Relaxed structures from a DFT study of Sb on Ge's site at the extrinsic stacking fault on (111) in Ge (Fd-3m)

They can include metastable forms, forms that only their symmetry keeps from distorting, and reference structures, such as a clean host or a free molecule. Many lattices were held, and may come from another functional. Learned potentials proposed many of the starting structures, and made any amorphous part.

A periodic cell with the fault and a point defect at one site (167 Ge and 1 Sb atoms), relaxed in r2SCAN:
168
Lattice="12.0491 -6.9566 0 0 13.9131 0 0 0 22.9983" pbc="T T T"
Ge 6.022 -3.477 2.443
Ge 10.031 -3.474 2.449
Ge 4.026 0.007 2.449
Ge 8.033 0 2.443
Ge 2.02 3.483 2.449
Ge 6.029 3.48 2.443
Ge 10.044 3.467 2.448
Ge 0 6.952 2.443
Ge 4.017 6.956 2.444
Ge 8.024 6.963 2.449
Ge 2.007 10.423 2.449
Ge 0.001 0 2.616
Ge 8.027 -4.634 3.269
Ge 2.044 -1.18 3.29
Ge 6.029 -1.161 3.267
Ge 10.04 -1.156 3.267
Ge 4.024 2.323 3.269
Ge 8.031 2.316 3.267
Ge 0.001 2.359 3.289
Ge 2.009 5.801 3.267
Ge 6.021 5.796 3.267
Ge 10.007 5.777 3.289
Ge 0.001 9.267 3.269
Ge 4.02 9.272 3.267
Ge 8.032 -4.637 5.727
Ge 2.018 -1.165 5.745
Ge 6.027 -1.159 5.725
Ge 10.041 -1.159 5.725
Ge 0.001 2.328 5.745
Ge 4.02 2.319 5.727
Ge 8.034 2.317 5.725
Ge 2.01 5.797 5.726
Ge 6.025 5.797 5.726
Ge 10.034 5.792 5.745
Ge 0.001 9.272 5.727
Ge 4.018 9.274 5.726
Ge 10.039 -5.796 6.546
Ge 8.034 -2.318 6.545
Ge 2.012 1.161 6.547
Ge 6.027 1.158 6.545
Ge 10.041 1.159 6.545
Ge 4.017 4.638 6.545
Ge 2.01 8.115 6.545
Ge 6.025 8.115 6.545
Ge 0.001 11.591 6.547
Ge 4.026 -2.324 6.554
Ge 0.001 4.647 6.553
Ge 8.026 4.632 6.553
Ge 10.042 -5.797 9.026
Ge 4.021 -2.321 9.031
Ge 8.034 -2.319 9.025
Ge 2.01 1.159 9.027
Ge 6.026 1.159 9.025
Ge 10.042 1.159 9.025
Ge 0.001 4.64 9.031
Ge 4.017 4.637 9.025
Ge 8.031 4.636 9.031
Ge 2.01 8.116 9.025
Ge 6.026 8.115 9.025
Ge 0.001 11.593 9.027
Ge 8.033 -4.638 9.842
Ge 2.01 -1.161 9.842
Ge 6.028 -1.159 9.844
Ge 10.041 -1.158 9.844
Ge 0.001 2.319 9.842
Ge 4.019 2.319 9.843
Ge 8.034 2.316 9.844
Ge 2.011 5.798 9.844
Ge 6.024 5.797 9.844
Ge 10.042 5.797 9.842
Ge 0.001 9.274 9.843
Ge 4.018 9.273 9.844
Ge 8.033 -4.637 12.294
Ge 2.009 -1.16 12.294
Ge 6.026 -1.159 12.294
Ge 10.04 -1.159 12.294
Ge 0.001 2.319 12.293
Ge 4.018 2.319 12.294
Ge 8.034 2.318 12.294
Ge 2.01 5.797 12.294
Ge 6.024 5.798 12.294
Ge 10.042 5.797 12.293
Ge 0.001 9.274 12.294
Ge 4.017 9.274 12.294
Ge 6.024 -3.478 13.108
Ge 10.042 -3.478 13.11
Ge 0.001 0 13.11
Ge 4.018 0 13.11
Ge 8.034 0 13.113
Ge 2.009 3.478 13.11
Ge 6.027 3.479 13.108
Ge 10.042 3.478 13.11
Ge 0.001 6.954 13.108
Ge 4.017 6.956 13.114
Ge 8.033 6.956 13.11
Ge 2.009 10.434 13.11
Ge 6.021 -3.476 15.587
Ge 10.04 -3.477 15.589
Ge 0.001 0 15.591
Ge 4.019 0.001 15.59
Ge 8.033 0 15.592
Ge 2.01 3.48 15.59
Ge 6.029 3.481 15.586
Ge 10.041 3.476 15.589
Ge 0 6.952 15.586
Ge 4.016 6.957 15.593
Ge 8.031 6.957 15.589
Ge 2.009 10.433 15.59
Ge 8.028 -4.635 16.399
Ge 2.01 -1.16 16.406
Ge 6.025 -1.159 16.41
Ge 10.041 -1.16 16.41
Ge 0 2.32 16.405
Ge 4.022 2.322 16.399
Ge 8.033 2.319 16.41
Ge 2.008 5.797 16.41
Ge 6.025 5.798 16.41
Ge 10.04 5.797 16.405
Ge 0 9.27 16.399
Ge 4.017 9.275 16.41
Ge 8.018 -4.629 18.854
Ge 2.019 -1.165 18.865
Ge 6.027 -1.157 18.868
Ge 10.038 -1.158 18.868
Ge 0 2.332 18.864
Ge 4.032 2.329 18.854
Ge 8.032 2.317 18.867
Ge 2.009 5.799 18.868
Ge 6.022 5.799 18.868
Ge 10.03 5.79 18.863
Ge 0 9.258 18.854
Ge 4.016 9.273 18.868
Ge 10.031 -5.791 19.644
Ge 2.019 1.166 19.645
Ge 0 11.582 19.645
Ge 4.024 -2.323 19.687
Ge 8.032 -2.317 19.688
Ge 6.026 1.159 19.689
Ge 10.039 1.159 19.689
Ge -0.001 4.646 19.687
Ge 4.016 4.641 19.689
Ge 8.025 4.634 19.686
Ge 2.01 8.115 19.689
Ge 6.023 8.115 19.689
Ge 9.9 -5.716 22.095
Ge 4.023 -2.322 22.145
Ge 8.017 -2.307 22.148
Ge 10.038 1.14 22.149
Ge 2.15 1.241 22.095
Ge 6.044 1.166 22.149
Ge 0 4.645 22.145
Ge 8.027 4.634 22.145
Ge 4.032 4.651 22.149
Ge 2.012 8.096 22.149
Ge 6.006 8.123 22.149
Ge 0.001 11.431 22.095
Ge 6.025 -3.479 22.982
Ge 10.031 -3.435 22.987
Sb 0 0 22.978
Ge 4.06 -0.013 22.988
Ge 8.033 0 22.981
Ge 10.009 3.448 22.987
Ge 2.019 3.522 22.987
Ge 6.024 3.478 22.982
Ge 7.99 6.944 22.987
Ge 0 6.957 22.982
Ge 4.017 6.957 22.982
Ge 2.041 10.403 22.988
